Relaxed structures from a DFT study of these cases:
- a full inhibitor layer of hexamethyldisilazane (bound by SiMe3(NHSiMe3) → Si2C6H18N* + ½ H2) on bare Cu(111)
- an inhibitor layer of hexamethyldisilazane (bound by SiMe3(NHSiMe3) → Si2C6H18N* + ½ H2) on bare Cu(111)

They can include metastable forms and reference structures, such as a clean host or a free molecule. Learned potentials proposed many of the starting structures, and made any amorphous part.

A slab (C18Cu108H54N3Si6), relaxed in r2SCAN+rVV10 with the first 54 atoms held:
189
Lattice="13.0813 0 0 -6.5407 11.3288 0 0 0 27.5" pbc="T T F"
Cu 2.907 0 6
Cu 7.267 0 6
Cu 11.628 0 6
Cu 0.727 1.259 6
Cu 5.087 1.259 6
Cu 9.448 1.259 6
Cu -1.454 2.518 6
Cu 2.907 2.518 6
Cu 7.267 2.518 6
Cu 0.727 3.776 6
Cu 5.087 3.776 6
Cu 9.448 3.776 6
Cu -1.454 5.035 6
Cu 2.907 5.035 6
Cu 7.267 5.035 6
Cu -3.634 6.294 6
Cu 0.727 6.294 6
Cu 5.087 6.294 6
Cu -1.454 7.553 6
Cu 2.907 7.553 6
Cu 7.267 7.553 6
Cu -3.634 8.811 6
Cu 0.727 8.811 6
Cu 5.087 8.811 6
Cu -5.814 10.07 6
Cu -1.453 10.07 6
Cu 2.907 10.07 6
Cu 1.454 0 8.055
Cu 5.814 0 8.055
Cu 10.174 0 8.055
Cu -0.727 1.259 8.055
Cu 3.634 1.259 8.055
Cu 7.994 1.259 8.055
Cu 1.454 2.518 8.055
Cu 5.814 2.518 8.055
Cu 10.174 2.518 8.055
Cu -0.727 3.776 8.055
Cu 3.634 3.776 8.055
Cu 7.994 3.776 8.055
Cu -2.907 5.035 8.055
Cu 1.454 5.035 8.055
Cu 5.814 5.035 8.055
Cu -0.727 6.294 8.055
Cu 3.634 6.294 8.055
Cu 7.994 6.294 8.055
Cu -2.907 7.553 8.055
Cu 1.454 7.553 8.055
Cu 5.814 7.553 8.055
Cu -5.087 8.811 8.055
Cu -0.727 8.811 8.055
Cu 3.634 8.811 8.055
Cu -2.907 10.07 8.055
Cu 1.454 10.07 8.055
Cu 5.814 10.07 8.055
Cu 2.19 1.234 10.097
Cu 10.898 1.244 10.088
Cu 6.528 1.25 10.099
Cu -0.014 2.505 10.091
Cu 4.367 2.501 10.104
Cu 8.728 2.494 10.101
Cu -2.171 3.771 10.137
Cu 2.176 3.771 10.076
Cu 6.54 3.77 10.094
Cu -0.01 5.031 10.106
Cu 4.355 5.029 10.086
Cu 8.712 5.023 10.084
Cu -2.188 6.285 10.097
Cu 2.136 6.279 10.139
Cu 6.534 6.284 10.099
Cu -0.009 7.531 10.108
Cu 4.349 7.536 10.083
Cu 8.715 7.548 10.089
Cu 2.173 8.796 10.081
Cu 6.536 8.796 10.088
Cu -4.355 10.069 10.103
Cu -0.032 10.059 10.116
Cu 4.369 10.068 10.112
Cu -2.18 11.317 10.1
Cu 2.183 11.318 10.09
Cu 6.519 11.314 10.109
Cu -2.169 8.809 10.157
Cu 0.759 1.234 12.093
Cu 9.444 1.235 12.148
Cu 5.099 1.263 12.148
Cu 2.897 2.535 12.099
Cu 7.269 2.516 12.128
Cu 11.635 2.49 12.149
Cu 0.744 3.735 12.097
Cu 5.087 3.777 12.127
Cu 9.412 3.789 12.111
Cu 2.909 5.019 12.117
Cu 7.247 5.024 12.145
Cu 5.079 6.28 12.132
Cu 9.4 6.282 12.107
Cu 2.896 7.53 12.12
Cu 7.246 7.534 12.146
Cu -3.669 8.768 12.132
Cu 0.728 8.816 12.095
Cu 5.082 8.781 12.112
Cu 2.893 10.019 12.104
Cu 7.256 10.039 12.108
Cu 0.753 11.326 12.095
Cu -1.464 5.018 12.17
Cu -1.464 7.557 12.165
Cu -3.639 11.306 12.171
Cu 5.072 11.317 12.225
Cu 0.692 6.262 12.272
Cu -1.487 10.103 12.29
C 10.984 1.124 13.822
C 4.418 0.037 13.873
C -0.618 6.184 13.904
H 4.848 1.056 14.035
H 3.344 0.166 14.141
H 9.91 1.249 14.081
H 11.42 2.121 14.07
H -1.43 5.438 14.091
H -1.093 7.147 14.177
H 0.265 8.903 14.51
H 1.076 3.437 14.595
H 2.879 5.908 14.641
H 7.103 10.308 14.621
H 4.388 9.144 14.746
H 0.933 10.51 14.783
H 0.901 0.664 15.038
H 3.589 2.752 14.995
H 2.269 7.506 15.088
H -2.855 8.47 15.132
C 0.252 9.757 15.195
Si 11.566 0.142 15.328
H 9.223 3.223 15.315
H 5.252 3.265 15.297
C -6.225 11.112 15.322
H 8.229 1.764 15.376
Si 0.502 5.756 15.367
C 2.24 6.445 15.35
H 2.99 10.023 15.352
Si -1.445 10.503 15.408
C 0.592 3.887 15.472
C 4.064 9.879 15.49
H -0.41 3.457 15.565
C 4.289 3.066 15.778
C -2.701 9.215 15.92
C 8.694 2.543 15.99
H -3.671 9.678 16.122
H 3.914 4.016 16.171
H 0.649 9.41 16.153
H 2.698 6.337 16.339
H -5.914 10.791 16.32
H 7.874 3.109 16.443
H 1.166 3.581 16.351
H 4.221 9.448 16.484
N 5.333 0.385 16.632
H -1.29 6.607 16.617
N 11.268 1.166 16.698
N -0.311 6.398 16.763
H -2.379 8.703 16.83
H 2.154 0.918 16.927
H 6.23 0.295 17.094
Si 4.462 1.797 17.147
H 12.109 1.488 17.16
Si 9.81 1.858 17.335
H 2.022 11.066 17.606
C 2.754 1.327 17.741
H -2.188 4.004 17.894
H 2.088 8.206 17.882
H 2.226 2.2 18.137
C 8.838 0.561 18.272
H 6.408 2.887 18.268
H 2.135 4.99 18.276
Si 0.232 6.607 18.397
H 2.805 0.572 18.529
C 10.334 3.254 18.461
H 0.651 9.048 18.467
C 5.41 2.56 18.567
C 1.267 8.155 18.603
H 7.921 0.967 18.709
H 4.88 3.439 18.943
H 9.474 3.752 18.915
H 0.661 4.21 18.856
C 1.256 5.125 18.912
H 9.431 0.13 19.082
H -1.897 7.606 19.188
H 10.977 2.9 19.272
H 5.518 1.859 19.398
H -1.888 5.862 19.472
C -1.272 6.763 19.494
H 1.702 8.21 19.604
H 1.613 5.234 19.939
H -0.975 6.941 20.53
